Relaxed structures from a DFT study of these cases:
- tris(dimethylamino)silane adsorbed on methylated amorphous SiO2 (a model of SiOCH), with 2.8 Si-CH3 and 1.4 OH per nm²
- the reaction O-H* + SiH(NMe2)3 → O-SiH(NMe2)2* + HNMe2 (SiH(NMe2)3 = tris(dimethylamino)silane) on methylated amorphous SiO2 (a model of SiOCH), with 2.8 Si-CH3 and 1.4 OH per nm²
- the reaction O-H* + SiH(NMe2)3 → O-Si(NMe2)3* + H2 (SiH(NMe2)3 = tris(dimethylamino)silane) on methylated amorphous SiO2 (a model of SiOCH), with 2.8 Si-CH3 and 1.4 OH per nm²

They can include metastable forms and reference structures, such as a clean host or a free molecule. Learned potentials proposed many of the starting structures, and made any amorphous part.

A slab (C10H39N3O56Si30), relaxed in r2SCAN+rVV10 with the first 34 atoms held:
138
Lattice="12.0481 0 0 -0.1842 12.0409 0 0 0 32.5" pbc="T T F"
H 6.495 8.504 6
H 1.397 2.37 6.221
H 5.891 4.253 6.189
H 11.44 11.547 6.236
O 0.269 11.59 6.618
O 0.771 2.226 6.933
O 8.161 3.645 7.092
H 10.634 4.226 7.212
Si 6.606 3.958 7.436
Si 6.571 8.685 7.449
Si 0.771 0.764 7.654
O 7.192 10.182 7.744
H 2.94 4.14 7.884
Si 9.444 3.98 8.027
O 5.941 2.668 8.148
O 7.549 7.546 8.092
O 5.076 8.57 8.086
O 2.237 0.405 8.21
O 6.488 5.182 8.481
O 9.145 0.083 8.704
O 11.695 0.874 8.784
O 9.067 5.368 8.81
O 3.884 10.753 8.875
O 9.703 2.679 8.951
Si 7.654 6.183 8.968
Si 7.948 10.878 9
Si 3.326 0.06 9.346
Si 10.2 1.178 9.301
Si 4.285 9.267 9.312
O 8.806 9.659 9.647
O 2.968 8.441 9.835
O 6.863 11.426 10.101
O 5.329 9.28 10.562
O 2.308 11.819 10.685
Si 3.017 4.298 9.329
O 3.015 5.893 9.465
O 4.473 1.164 9.662
Si 5.366 2.514 9.671
O 4.385 3.746 9.989
O 1.804 3.597 10.146
O 7.307 6.462 10.517
Si 2.849 7.022 10.577
O 6.53 2.625 10.817
O 10.324 1.089 10.902
Si 9.2 9.483 11.214
O 1.404 6.789 11.281
O 11.724 3.267 11.527
O 10.675 10.034 11.488
O 4.133 7.032 11.583
Si 1.295 3.314 11.66
O 9.019 7.968 11.719
Si 7.092 11.469 11.715
Si 10.462 2.342 11.918
O 9.034 3.164 11.855
Si 4.969 8.399 11.916
Si 7.58 2.412 12.038
Si 7.676 7.091 11.952
Si 2.002 0.295 12.131
O 7.938 0.847 12.059
O 8.168 10.346 12.098
O 1.963 1.929 12.21
O 0.314 11.831 12.335
O 6.408 7.962 12.517
O 1.687 4.573 12.637
Si 1.157 6.118 12.744
O 5.863 11.276 12.748
Si 11.425 10.614 12.796
O 3.98 9.248 12.869
O 8.005 5.966 13.038
O 0.259 9.357 13.302
O 2.737 11.615 13.258
O 10.749 1.838 13.406
O 11.699 6.121 13.353
O 7.086 2.75 13.547
O 1.931 7.172 13.728
H 9.224 3.883 13.756
O 10.399 11.253 13.891
Si 3.355 10.281 13.953
Si 1.133 8.473 14.34
Si 5.963 11.251 14.413
Si 10.351 0.727 14.512
O 9.172 4.281 14.634
Si 8.505 5.773 14.577
H 7.065 9.115 14.693
H 8.273 10.394 14.729
O 8.786 0.996 14.842
O 6.231 0.727 14.947
Si 7.397 1.855 14.916
Si 11.306 6.465 14.933
O 2.265 9.493 14.877
O 9.717 6.807 14.96
C 7.269 10.126 15.048
O 4.528 10.716 14.951
H 6.233 5.476 15.437
O 0.075 7.832 15.386
C 7.107 6.056 15.735
H 6.831 7.112 15.715
O 11.299 0.985 15.767
H 11.445 4.143 15.755
H 2.25 0.172 16.023
H 0.879 5.06 16.084
C 11.836 5.112 16.061
H 7.23 10.121 16.141
H 10.736 10.116 16.428
C 7.264 2.763 16.505
H 6.362 3.374 16.549
H 11.354 0.413 16.598
H 8.13 3.387 16.708
H 7.364 5.799 16.763
H 0.409 10.213 16.831
C 2.419 0.703 16.97
H 3.459 1.05 16.97
H 1.763 1.575 16.974
H 11.497 5.317 17.079
C 11.45 10.232 17.249
H 7.185 2.006 17.29
H 2.843 10.118 17.368
H 9.145 11.55 17.633
H 11.247 2.196 17.85
H 11.335 9.366 17.915
N 11.226 11.504 17.944
N 1.977 11.903 18.126
C 2.89 10.783 18.24
H 3.925 11.141 18.32
H 0.413 3.331 18.44
C 9.86 11.586 18.463
C 11.713 2.589 18.752
H 9.903 0.48 19.003
Si 0.505 12.019 18.978
H 2.662 10.199 19.132
H 9.631 10.754 19.141
H 10.948 3.121 19.334
N 0.261 1.532 19.547
H 0.657 11.122 20.155
H 1.763 2.726 20.458
C 0.941 2.045 20.721
H 1.357 1.227 21.312
H 0.24 2.599 21.358

A slab (C10H39N3O56Si30), relaxed in r2SCAN+rVV10 with the first 34 atoms held:
138
Lattice="12.0481 0 0 -0.1842 12.0409 0 0 0 32.5" pbc="T T F"
H 6.495 8.504 6
H 1.397 2.37 6.221
H 5.891 4.253 6.189
H 11.44 11.547 6.236
O 0.269 11.59 6.618
O 0.771 2.226 6.933
O 8.161 3.645 7.092
H 10.634 4.226 7.212
Si 6.606 3.958 7.436
Si 6.571 8.685 7.449
Si 0.771 0.764 7.654
O 7.192 10.182 7.744
H 2.94 4.14 7.884
Si 9.444 3.98 8.027
O 5.941 2.668 8.148
O 7.549 7.546 8.092
O 5.076 8.57 8.086
O 2.237 0.405 8.21
O 6.488 5.182 8.481
O 9.145 0.083 8.704
O 11.695 0.874 8.784
O 9.067 5.368 8.81
O 3.884 10.753 8.875
O 9.703 2.679 8.951
Si 7.654 6.183 8.968
Si 7.948 10.878 9
Si 3.326 0.06 9.346
Si 10.2 1.178 9.301
Si 4.285 9.267 9.312
O 8.806 9.659 9.647
O 2.968 8.441 9.835
O 6.863 11.426 10.101
O 5.329 9.28 10.562
O 2.308 11.819 10.685
Si 3.011 4.296 9.329
O 3.004 5.891 9.464
O 4.471 1.165 9.661
Si 5.363 2.517 9.667
O 4.381 3.748 9.988
O 1.802 3.588 10.147
O 7.311 6.46 10.517
Si 2.845 7.021 10.576
O 6.531 2.633 10.803
O 10.321 1.09 10.904
Si 9.194 9.492 11.221
O 1.399 6.788 11.28
O 11.725 3.258 11.531
O 10.66 10.053 11.525
O 4.134 7.025 11.575
Si 1.296 3.306 11.662
O 9.022 7.974 11.72
Si 7.084 11.477 11.714
Si 10.458 2.342 11.922
O 9.031 3.167 11.86
Si 4.975 8.389 11.91
Si 7.572 2.421 12.029
Si 7.684 7.089 11.95
Si 2.002 0.287 12.134
O 7.931 0.856 12.051
O 8.153 10.349 12.102
O 1.967 1.923 12.217
O 0.31 11.837 12.351
O 6.412 7.952 12.515
O 1.682 4.569 12.636
Si 1.146 6.113 12.741
O 5.85 11.295 12.743
Si 11.418 10.629 12.832
O 3.998 9.244 12.863
O 8.02 5.964 13.034
O 0.249 9.367 13.334
O 2.732 11.594 13.254
O 10.737 1.849 13.417
O 11.687 6.113 13.35
O 7.049 2.767 13.526
O 1.915 7.161 13.729
H 9.222 3.878 13.759
Si 3.361 10.263 13.948
O 10.405 11.284 13.937
Si 1.128 8.465 14.355
Si 5.947 11.268 14.406
Si 10.303 0.758 14.53
O 9.153 4.269 14.64
Si 8.503 5.768 14.578
H 7.06 9.143 14.64
H 8.263 10.422 14.749
O 8.725 1.001 14.8
O 6.181 0.747 14.94
Si 7.348 1.875 14.897
Si 11.307 6.446 14.938
O 2.302 9.445 14.868
O 9.719 6.79 14.978
C 7.254 10.141 15.036
O 4.523 10.714 14.952
H 6.222 5.478 15.416
O 0.074 7.813 15.4
H 1.664 0.733 15.547
H 11.474 4.109 15.714
C 7.092 6.064 15.716
H 6.814 7.12 15.673
O 11.159 1.089 15.84
H 0.347 10.61 15.892
C 11.847 5.079 16.043
H 3.36 0.861 16.057
H 0.892 5.044 16.072
H 7.189 10.095 16.126
C 2.319 0.909 16.399
C 7.219 2.779 16.489
H 6.316 3.387 16.534
H 11.233 0.468 16.613
H 10.129 10.062 16.561
H 8.085 3.402 16.692
H 2.12 1.927 16.758
H 7.336 5.826 16.751
H 11.499 5.251 17.065
H 7.14 2.019 17.271
Si 0.672 10.784 17.325
H 9.132 11.328 17.303
H 2.498 7.934 17.401
N 1.891 11.966 17.44
H 3.173 9.567 17.476
C 9.947 10.614 17.486
N 11.155 11.317 17.899
C 2.533 8.856 17.999
H 0.146 7.579 18.224
N 1.207 9.413 18.199
H 9.597 9.901 18.244
H 3.818 12.037 18.287
C 2.948 0.089 18.583
C 0.308 8.476 18.839
H 2.822 1.079 19.042
H 2.996 8.61 18.963
H 11.388 8.937 19.028
H 10.383 0.673 19.146
C 11.017 11.986 19.182
H 2.551 11.371 19.337
H 0.073 0.481 19.42
H 0.718 8.15 19.803
H 10.804 11.282 19.997

A slab (C10H39N3O56Si30), relaxed in r2SCAN+rVV10 with the first 34 atoms held:
138
Lattice="12.0481 0 0 -0.1842 12.0409 0 0 0 32.5" pbc="T T F"
H 6.495 8.504 6
H 1.397 2.37 6.221
H 5.891 4.253 6.189
H 11.44 11.547 6.236
O 0.269 11.59 6.618
O 0.771 2.226 6.933
O 8.161 3.645 7.092
H 10.634 4.226 7.212
Si 6.606 3.958 7.436
Si 6.571 8.685 7.449
Si 0.771 0.764 7.654
O 7.192 10.182 7.744
H 2.94 4.14 7.884
Si 9.444 3.98 8.027
O 5.941 2.668 8.148
O 7.549 7.546 8.092
O 5.076 8.57 8.086
O 2.237 0.405 8.21
O 6.488 5.182 8.481
O 9.145 0.083 8.704
O 11.695 0.874 8.784
O 9.067 5.368 8.81
O 3.884 10.753 8.875
O 9.703 2.679 8.951
Si 7.654 6.183 8.968
Si 7.948 10.878 9
Si 3.326 0.06 9.346
Si 10.2 1.178 9.301
Si 4.285 9.267 9.312
O 8.806 9.659 9.647
O 2.968 8.441 9.835
O 6.863 11.426 10.101
O 5.329 9.28 10.562
O 2.308 11.819 10.685
Si 3.012 4.296 9.331
O 3.006 5.891 9.47
O 4.473 1.164 9.663
Si 5.365 2.516 9.668
O 4.381 3.746 9.99
O 1.801 3.592 10.152
O 7.309 6.464 10.517
Si 2.849 7.023 10.581
O 6.538 2.635 10.803
O 10.323 1.085 10.904
Si 9.204 9.485 11.213
O 1.409 6.792 11.294
O 11.729 3.254 11.548
O 10.682 10.03 11.484
O 4.138 7.031 11.581
Si 1.3 3.31 11.67
O 9.021 7.972 11.721
Si 7.093 11.47 11.714
Si 10.468 2.326 11.933
O 9.042 3.154 11.877
Si 4.972 8.399 11.917
Si 7.575 2.419 12.033
Si 7.678 7.092 11.952
Si 2.008 0.29 12.134
O 7.925 0.853 12.056
O 8.181 10.359 12.097
O 1.969 1.925 12.221
O 0.319 11.826 12.342
O 6.412 7.965 12.518
O 1.69 4.57 12.644
O 5.864 11.265 12.744
Si 1.16 6.117 12.755
Si 11.437 10.599 12.792
O 3.983 9.246 12.869
O 8.008 5.966 13.036
O 0.273 9.346 13.295
O 2.742 11.612 13.258
O 10.763 1.805 13.419
O 11.701 6.121 13.36
O 7.053 2.769 13.529
H 9.22 3.887 13.73
O 1.935 7.163 13.745
O 10.413 11.231 13.899
Si 3.358 10.276 13.955
Si 1.136 8.469 14.352
Si 5.962 11.252 14.409
Si 10.303 0.692 14.504
O 9.17 4.269 14.617
Si 8.507 5.764 14.575
H 7.045 9.122 14.744
H 8.272 10.379 14.707
O 8.75 1.01 14.794
O 6.206 0.738 14.921
Si 7.365 1.873 14.895
Si 11.309 6.467 14.943
O 2.273 9.487 14.875
O 9.717 6.795 14.967
O 4.53 10.714 14.952
C 7.272 10.142 15.058
H 3.611 1.474 15.321
H 6.238 5.444 15.436
O 0.069 7.84 15.392
H 1.848 1.432 15.503
C 7.104 6.039 15.728
H 6.815 7.092 15.695
H 11.447 4.144 15.75
O 11.11 0.902 15.88
C 2.786 1.654 16.019
H 0.892 5.049 16.066
C 11.848 5.109 16.06
H 11.785 0.263 16.154
H 7.26 10.176 16.15
H 2.778 2.727 16.262
C 7.247 2.765 16.492
H 6.32 3.334 16.571
H 0.819 11.308 16.617
H 8.093 3.422 16.672
H 7.363 5.799 16.76
H 11.527 5.303 17.086
N 2.928 0.833 17.205
H 5.025 0.805 17.236
H 2.929 9.698 17.217
H 7.228 2 17.272
Si 1.473 11.929 17.833
C 4.182 1.027 17.9
H 11.691 2.624 18.028
H 4.299 2.062 18.255
H 1.388 2.661 18.345
C 2.808 9.581 18.294
H 10.452 0.523 18.491
H 2.326 8.611 18.48
N 0.49 0.804 18.688
C 0.438 2.25 18.688
H 3.81 9.548 18.744
H 4.237 0.364 18.765
N 2.025 10.671 18.84
H 11.179 11.141 19.03
C 11.296 0.188 19.11
H 0.247 2.633 19.699
H 11.067 0.431 20.155
C 1.859 10.606 20.274
H 1.33 9.69 20.573
H 1.29 11.466 20.627
H 2.831 10.604 20.787

A slab (C10H39N3O56Si30), relaxed in r2SCAN+rVV10 with the first 34 atoms held:
138
Lattice="12.0481 0 0 -0.1842 12.0409 0 0 0 32.5" pbc="T T F"
H 6.495 8.504 6
H 1.397 2.37 6.221
H 5.891 4.253 6.189
H 11.44 11.547 6.236
O 0.269 11.59 6.618
O 0.771 2.226 6.933
O 8.161 3.645 7.092
H 10.634 4.226 7.212
Si 6.606 3.958 7.436
Si 6.571 8.685 7.449
Si 0.771 0.764 7.654
O 7.192 10.182 7.744
H 2.94 4.14 7.884
Si 9.444 3.98 8.027
O 5.941 2.668 8.148
O 7.549 7.546 8.092
O 5.076 8.57 8.086
O 2.237 0.405 8.21
O 6.488 5.182 8.481
O 9.145 0.083 8.704
O 11.695 0.874 8.784
O 9.067 5.368 8.81
O 3.884 10.753 8.875
O 9.703 2.679 8.951
Si 7.654 6.183 8.968
Si 7.948 10.878 9
Si 3.326 0.06 9.346
Si 10.2 1.178 9.301
Si 4.285 9.267 9.312
O 8.806 9.659 9.647
O 2.968 8.441 9.835
O 6.863 11.426 10.101
O 5.329 9.28 10.562
O 2.308 11.819 10.685
Si 3.015 4.298 9.33
O 3.006 5.892 9.469
O 4.472 1.165 9.663
Si 5.367 2.515 9.67
O 4.384 3.747 9.99
O 1.802 3.591 10.144
O 7.306 6.464 10.515
Si 2.848 7.024 10.581
O 6.536 2.628 10.81
O 10.326 1.088 10.904
Si 9.199 9.483 11.215
O 1.407 6.793 11.293
O 11.729 3.261 11.54
O 10.674 10.034 11.494
O 4.137 7.031 11.579
Si 1.3 3.314 11.661
O 9.018 7.968 11.718
Si 7.09 11.469 11.715
Si 10.467 2.335 11.927
O 9.04 3.156 11.87
Si 4.97 8.4 11.918
Si 7.577 2.415 12.039
Si 7.674 7.09 11.952
Si 2.002 0.29 12.13
O 7.93 0.849 12.066
O 8.172 10.352 12.098
O 1.965 1.925 12.209
O 0.313 11.831 12.344
O 6.409 7.965 12.517
O 1.697 4.572 12.635
O 5.857 11.268 12.739
Si 1.164 6.119 12.758
Si 11.425 10.61 12.803
O 3.977 9.244 12.87
O 8 5.961 13.033
O 0.257 9.357 13.314
O 2.732 11.608 13.257
O 10.765 1.824 13.417
O 11.711 6.106 13.374
O 7.069 2.769 13.538
H 9.218 3.895 13.748
O 1.935 7.176 13.74
O 10.406 11.261 13.902
Si 3.352 10.274 13.958
Si 1.132 8.474 14.359
Si 5.96 11.255 14.405
Si 10.308 0.722 14.514
O 9.166 4.283 14.631
Si 8.502 5.778 14.575
H 7.067 9.129 14.701
H 8.274 10.405 14.744
O 8.762 1.023 14.842
H 3.29 1.657 14.784
O 6.211 0.74 14.914
Si 7.365 1.88 14.915
H 4.322 3.909 14.877
Si 11.3 6.468 14.949
O 9.713 6.817 14.939
O 2.262 9.5 14.886
O 4.526 10.721 14.947
H 1.696 2.37 15.071
C 7.267 10.142 15.053
H 2.746 4.643 15.178
O 0.072 7.832 15.398
H 6.256 5.428 15.462
C 2.601 1.983 15.572
H 11.462 4.138 15.722
C 3.603 4.163 15.671
C 7.104 6.058 15.729
H 6.783 7.1 15.663
O 11.126 0.932 15.893
H 0.036 0.992 15.862
C 11.768 5.113 16.102
H 7.22 10.141 16.145
H 2.338 1.1 16.162
H 4.064 4.897 16.334
H 0.796 5.103 16.292
N 3.216 2.984 16.414
C 7.201 2.778 16.502
H 6.252 3.314 16.56
H 8.022 3.46 16.697
H 7.373 5.858 16.767
H 4.659 0.924 16.954
H 11.272 5.265 17.064
H 7.187 2.017 17.287
H 3.735 11.548 17.709
C 4.362 0.492 17.907
Si 3.109 2.976 18.132
H 11.7 3.086 18.262
H 0.672 1.645 18.382
H 5.268 0.328 18.509
H 4.071 4.036 18.547
N 3.422 1.355 18.597
C 0.452 2.609 18.843
N 1.644 3.429 18.901
H 0.662 5.296 19.074
C 1.437 4.694 19.568
H 2.36 5.276 19.575
H 0.057 2.412 19.85
H 2.352 11.901 19.79
C 3.049 0.826 19.893
H 2.382 1.514 20.411
H 3.931 0.661 20.527
H 1.121 4.546 20.61

A slab (C10H39N3O56Si30), relaxed in r2SCAN+rVV10 with the first 34 atoms held:
138
Lattice="12.0481 0 0 -0.1842 12.0409 0 0 0 32.5" pbc="T T F"
H 6.495 8.504 6
H 1.397 2.37 6.221
H 5.891 4.253 6.189
H 11.44 11.547 6.236
O 0.269 11.59 6.618
O 0.771 2.226 6.933
O 8.161 3.645 7.092
H 10.634 4.226 7.212
Si 6.606 3.958 7.436
Si 6.571 8.685 7.449
Si 0.771 0.764 7.654
O 7.192 10.182 7.744
H 2.94 4.14 7.884
Si 9.444 3.98 8.027
O 5.941 2.668 8.148
O 7.549 7.546 8.092
O 5.076 8.57 8.086
O 2.237 0.405 8.21
O 6.488 5.182 8.481
O 9.145 0.083 8.704
O 11.695 0.874 8.784
O 9.067 5.368 8.81
O 3.884 10.753 8.875
O 9.703 2.679 8.951
Si 7.654 6.183 8.968
Si 7.948 10.878 9
Si 3.326 0.06 9.346
Si 10.2 1.178 9.301
Si 4.285 9.267 9.312
O 8.806 9.659 9.647
O 2.968 8.441 9.835
O 6.863 11.426 10.101
O 5.329 9.28 10.562
O 2.308 11.819 10.685
Si 3.005 4.294 9.327
O 2.994 5.888 9.477
O 4.475 1.163 9.665
Si 5.365 2.519 9.67
O 4.371 3.743 9.99
O 1.782 3.583 10.123
O 7.303 6.465 10.515
Si 2.84 7.026 10.581
O 6.534 2.653 10.808
O 10.323 1.084 10.904
Si 9.191 9.488 11.22
O 1.394 6.812 11.289
O 11.719 3.251 11.55
O 10.662 10.037 11.511
Si 1.289 3.308 11.642
O 4.126 7.033 11.585
O 9.011 7.972 11.722
Si 7.082 11.476 11.716
O 9.047 3.147 11.9
Si 4.967 8.398 11.915
O 7.924 0.859 12.03
Si 10.47 2.311 11.95
Si 7.572 2.421 12.038
Si 7.67 7.092 11.951
Si 1.997 0.29 12.126
O 8.159 10.354 12.103
O 1.963 1.925 12.191
O 0.31 11.827 12.327
O 6.403 7.962 12.519
O 1.694 4.577 12.601
Si 1.154 6.116 12.742
Si 11.438 10.604 12.809
O 5.856 11.3 12.757
O 3.984 9.255 12.866
O 7.993 5.96 13.03
O 0.29 9.345 13.279
O 2.721 11.612 13.263
O 10.787 1.789 13.433
O 11.702 6.104 13.364
O 7.047 2.757 13.538
H 9.225 3.893 13.703
O 1.935 7.149 13.74
Si 3.349 10.277 13.952
O 10.462 11.234 13.952
Si 1.139 8.459 14.339
Si 5.945 11.276 14.424
Si 10.314 0.699 14.546
H 3.052 2.101 14.605
O 9.187 4.273 14.592
Si 8.506 5.758 14.564
O 8.725 0.945 14.717
H 1.732 3.276 14.669
H 7.008 9.131 14.726
H 8.248 10.38 14.736
Si 7.383 1.852 14.895
Si 11.297 6.467 14.941
O 9.708 6.803 14.949
O 2.275 9.472 14.875
O 6.183 0.756 14.964
O 4.508 10.735 14.955
C 7.24 10.142 15.065
H 1.453 1.613 15.191
C 2.181 2.423 15.188
H 6.248 5.407 15.444
O 0.064 7.841 15.378
C 7.109 6.013 15.73
H 6.805 7.062 15.702
H 11.429 4.151 15.775
H 4.435 3.564 15.941
O 10.964 0.959 15.971
H 3.149 4.768 16.069
C 11.804 5.125 16.092
H 0.845 5.077 16.161
H 7.212 10.151 16.158
H 2.612 0 16.351
H 11.864 0.884 16.406
C 7.392 2.728 16.508
N 2.584 2.778 16.533
C 3.554 3.854 16.528
H 6.535 3.385 16.644
H 8.308 3.293 16.658
H 1.138 10.874 16.688
H 7.384 5.773 16.758
H 11.428 5.325 17.098
C 1.738 11.681 17.115
H 7.335 1.949 17.274
H 3.875 4.093 17.543
N 1.045 0.722 17.573
H 4.503 1.426 17.882
H 2.332 11.258 17.937
Si 1.839 2.242 17.968
H 11.427 11.44 18.26
C 0.159 0.235 18.636
H 0.75 3.064 18.558
H 11.523 1.025 18.945
C 4.374 1.663 18.939
N 3.041 2.18 19.183
H 5.139 2.401 19.215
H 4.568 0.753 19.521
H 0.539 11.929 19.513
C 2.805 2.535 20.565
H 1.797 2.934 20.687
H 3.516 3.3 20.905
H 2.911 1.668 21.232

A slab (C10H39N3O56Si30), relaxed in r2SCAN+rVV10 with the first 34 atoms held:
138
Lattice="12.0481 0 0 -0.1842 12.0409 0 0 0 32.5" pbc="T T F"
H 6.495 8.504 6
H 1.397 2.37 6.221
H 5.891 4.253 6.189
H 11.44 11.547 6.236
O 0.269 11.59 6.618
O 0.771 2.226 6.933
O 8.161 3.645 7.092
H 10.634 4.226 7.212
Si 6.606 3.958 7.436
Si 6.571 8.685 7.449
Si 0.771 0.764 7.654
O 7.192 10.182 7.744
H 2.94 4.14 7.884
Si 9.444 3.98 8.027
O 5.941 2.668 8.148
O 7.549 7.546 8.092
O 5.076 8.57 8.086
O 2.237 0.405 8.21
O 6.488 5.182 8.481
O 9.145 0.083 8.704
O 11.695 0.874 8.784
O 9.067 5.368 8.81
O 3.884 10.753 8.875
O 9.703 2.679 8.951
Si 7.654 6.183 8.968
Si 7.948 10.878 9
Si 3.326 0.06 9.346
Si 10.2 1.178 9.301
Si 4.285 9.267 9.312
O 8.806 9.659 9.647
O 2.968 8.441 9.835
O 6.863 11.426 10.101
O 5.329 9.28 10.562
O 2.308 11.819 10.685
Si 3.011 4.3 9.329
O 3.002 5.894 9.472
O 4.472 1.165 9.664
Si 5.364 2.518 9.669
O 4.379 3.748 9.988
O 1.797 3.597 10.144
O 7.303 6.47 10.513
Si 2.843 7.025 10.585
O 6.534 2.643 10.806
O 10.321 1.085 10.903
Si 9.193 9.494 11.221
O 1.402 6.789 11.3
O 11.726 3.253 11.535
O 10.657 10.057 11.527
O 4.131 7.033 11.586
Si 1.296 3.308 11.659
O 9.016 7.976 11.721
Si 7.084 11.478 11.714
Si 10.465 2.328 11.931
O 9.042 3.16 11.871
Si 7.672 7.097 11.947
Si 4.968 8.4 11.917
O 7.926 0.859 12.047
Si 7.577 2.425 12.032
Si 2.006 0.291 12.13
O 8.158 10.355 12.103
O 1.977 1.926 12.203
O 0.314 11.845 12.336
O 6.408 7.966 12.519
O 1.685 4.563 12.642
O 5.854 11.29 12.746
Si 1.152 6.106 12.759
Si 11.438 10.626 12.822
O 3.984 9.251 12.869
O 7.995 5.959 13.021
O 0.296 9.366 13.281
O 2.735 11.606 13.257
O 10.763 1.82 13.417
O 11.697 6.104 13.381
O 7.062 2.771 13.532
H 9.244 3.901 13.749
O 1.927 7.151 13.748
Si 3.357 10.276 13.961
O 10.47 11.264 13.974
Si 1.139 8.47 14.336
Si 5.958 11.269 14.411
Si 10.332 0.74 14.55
O 9.177 4.299 14.628
Si 8.492 5.782 14.561
H 7.065 9.142 14.71
H 8.277 10.417 14.727
O 8.748 0.994 14.775
H 2.138 1.651 14.808
O 6.199 0.751 14.937
Si 7.377 1.868 14.894
Si 11.275 6.499 14.944
O 9.686 6.84 14.932
O 2.285 9.463 14.88
O 4.533 10.715 14.954
H 3.24 2.998 15.103
C 7.274 10.157 15.051
H 1.495 3.189 15.378
H 6.215 5.472 15.402
O 0.05 7.87 15.373
C 2.335 2.493 15.468
C 7.085 6.054 15.711
H 6.807 7.11 15.692
O 11.083 1.084 15.907
H 11.396 4.21 15.88
H 2.132 11.703 15.944
H 7.24 10.165 16.144
H 0.8 5.174 16.235
C 11.759 5.201 16.152
H 11.773 0.628 16.467
C 7.278 2.77 16.49
H 6.375 3.379 16.557
H 8.149 3.393 16.674
H 7.335 5.793 16.74
N 2.516 2.021 16.827
H 0.475 10.137 16.899
H 11.365 5.455 17.14
Si 2.257 0.388 17.225
H 7.221 2.009 17.273
H 4.928 0.934 17.382
H 3.821 3.559 17.426
H 10.934 10.671 17.469
C -0.041 10.679 17.693
N 0.635 0.011 17.763
C 2.905 3.053 17.761
H 2.128 3.822 17.869
H 5.187 11.378 17.999
C 4.802 0.251 18.223
N 3.21 12.006 18.431
H 0.108 10.131 18.633
H 11.002 0.808 18.743
H 3.099 2.621 18.743
H 0.415 1.798 18.837
C 0.042 0.772 18.857
H 5.244 0.712 19.117
H 3.464 10.084 19.288
C 2.98 11.051 19.491
H 1.913 10.874 19.625
H 0.27 0.336 19.839
H 3.379 11.426 20.443

A slab (C8H32N2O56Si30), relaxed in r2SCAN+rVV10 with the first 34 atoms held:
128
Lattice="12.0481 0 0 -0.1842 12.0409 0 0 0 32.5" pbc="T T F"
H 6.495 8.504 6
H 1.397 2.37 6.221
H 5.891 4.253 6.189
H 11.44 11.547 6.236
O 0.269 11.59 6.618
O 0.771 2.226 6.933
O 8.161 3.645 7.092
H 10.634 4.226 7.212
Si 6.606 3.958 7.436
Si 6.571 8.685 7.449
Si 0.771 0.764 7.654
O 7.192 10.182 7.744
H 2.94 4.14 7.884
Si 9.444 3.98 8.027
O 5.941 2.668 8.148
O 7.549 7.546 8.092
O 5.076 8.57 8.086
O 2.237 0.405 8.21
O 6.488 5.182 8.481
O 9.145 0.083 8.704
O 11.695 0.874 8.784
O 9.067 5.368 8.81
O 3.884 10.753 8.875
O 9.703 2.679 8.951
Si 7.654 6.183 8.968
Si 7.948 10.878 9
Si 3.326 0.06 9.346
Si 10.2 1.178 9.301
Si 4.285 9.267 9.312
O 8.806 9.659 9.647
O 2.968 8.441 9.835
O 6.863 11.426 10.101
O 5.329 9.28 10.562
O 2.308 11.819 10.685
Si 3.013 4.298 9.331
O 3.006 5.893 9.467
O 4.472 1.164 9.662
Si 5.365 2.516 9.668
O 4.383 3.747 9.989
O 1.802 3.595 10.152
O 7.308 6.463 10.517
Si 2.848 7.023 10.579
O 6.537 2.63 10.804
O 10.325 1.089 10.904
Si 9.204 9.482 11.212
O 1.406 6.793 11.29
O 11.727 3.261 11.543
O 10.683 10.028 11.48
O 4.137 7.027 11.578
Si 1.299 3.315 11.669
O 9.02 7.969 11.72
Si 7.094 11.468 11.714
Si 10.466 2.335 11.928
O 9.038 3.158 11.872
Si 4.97 8.396 11.914
Si 7.576 2.415 12.033
Si 7.677 7.091 11.952
Si 2.006 0.292 12.134
O 7.932 0.85 12.058
O 8.178 10.353 12.096
O 1.967 1.927 12.217
O 0.316 11.831 12.34
O 6.41 7.963 12.517
O 1.685 4.575 12.644
O 5.865 11.268 12.743
Si 1.154 6.122 12.753
Si 11.43 10.607 12.79
O 3.975 9.245 12.859
O 8.005 5.963 13.036
O 0.265 9.358 13.303
O 2.739 11.613 13.261
O 10.758 1.824 13.42
O 11.693 6.126 13.354
O 7.056 2.761 13.53
O 1.925 7.172 13.742
H 9.213 3.885 13.753
O 10.389 11.246 13.875
Si 3.356 10.272 13.951
Si 1.129 8.477 14.356
Si 5.964 11.249 14.408
Si 10.307 0.704 14.495
O 9.148 4.271 14.637
Si 8.496 5.77 14.579
H 7.076 9.126 14.704
H 8.283 10.403 14.738
O 8.755 1.012 14.815
O 6.206 0.732 14.929
Si 7.361 1.869 14.9
Si 11.301 6.472 14.937
O 2.272 9.49 14.879
O 4.535 10.7 14.944
O 9.71 6.798 14.963
C 7.277 10.14 15.054
H 6.214 5.494 15.422
O 0.06 7.842 15.39
H 11.448 4.146 15.742
C 7.092 6.064 15.726
H 6.828 7.124 15.704
O 11.164 0.882 15.832
H 3.082 1.24 16.05
H 0.89 5.062 16.043
C 11.846 5.113 16.049
H 7.235 10.141 16.147
H 2.495 11.599 16.443
C 7.219 2.774 16.489
H 6.336 3.413 16.507
H 0.228 10.874 16.488
H 8.097 3.371 16.718
C 2.739 0.567 16.848
H 7.339 5.806 16.756
Si 0.009 0.163 17.013
H 11.536 5.306 17.078
H 9.244 0.432 17.347
H 7.092 2.02 17.27
N 1.456 0.964 17.391
H 1.8 3.051 17.373
H 3.508 0.564 17.631
C 1.478 2.252 18.053
C 9.599 0.149 18.336
N 11.046 0.179 18.389
H 0.484 2.503 18.426
H 9.016 11.193 18.577
H 2.171 2.241 18.905
H 9.174 0.855 19.061
H 0.422 11.902 19.694
C 11.38 11.873 19.698
H 11.063 10.868 20.01
H 11.206 0.541 20.455
